Relaxed structures from a DFT study of the gas-phase protolysis MoOCl4 + (CH3)3CNH2 → MoO((CH3)3CNH)Cl3 + HCl

They can include metastable forms and fragments. Learned potentials proposed many of the starting structures.

A free molecule (4 C, 3 Cl, 10 H, 1 Mo, 1 N and 1 O atoms, singlet), relaxed in ωB97X-D3(BJ):
20
pbc="F F F"
Mo 0.565 -1.181 1.94
C -1.669 0.27 -1.035
H -2.318 0.288 -0.147
H -1.943 -0.599 -1.655
H -1.852 1.181 -1.625
C -0.194 0.206 -0.622
C 0.734 0.099 -1.837
H 0.47 -0.771 -2.46
H 0.642 1.003 -2.457
H 1.781 -0.004 -1.514
C 0.182 1.41 0.246
H -0.467 1.483 1.133
H 0.056 2.337 -0.333
H 1.234 1.36 0.566
N -0.016 -1.021 0.176
H -0.246 -1.873 -0.329
Cl -1.563 -0.59 2.713
Cl 2.786 -0.918 1.249
Cl 1.263 0.099 3.728
O 0.555 -2.78 2.265

The reactants' complex (4 C, 4 Cl, 11 H, 1 Mo, 1 N and 1 O atoms, singlet), relaxed in ωB97X-D3(BJ):
22
pbc="F F F"
Mo -2.224 -0.514 1.533
Cl -0.656 -2.089 2.068
Cl -2.762 -1.744 -0.327
Cl -3.404 1.264 0.634
Cl -1.153 0.964 2.921
O -3.415 -1.013 2.537
C 1.656 0.263 0.722
H 1.363 -0.448 1.506
H 1.624 1.278 1.15
H 2.695 0.05 0.429
C 0.741 0.157 -0.499
C 0.753 -1.251 -1.094
H 0.075 -1.317 -1.961
H 1.768 -1.502 -1.438
H 0.44 -2.002 -0.358
C 1.179 1.174 -1.564
H 0.519 1.132 -2.446
H 2.206 0.965 -1.9
H 1.156 2.201 -1.163
N -0.657 0.489 -0.08
H -1.24 0.491 -0.914
H -0.665 1.453 0.243
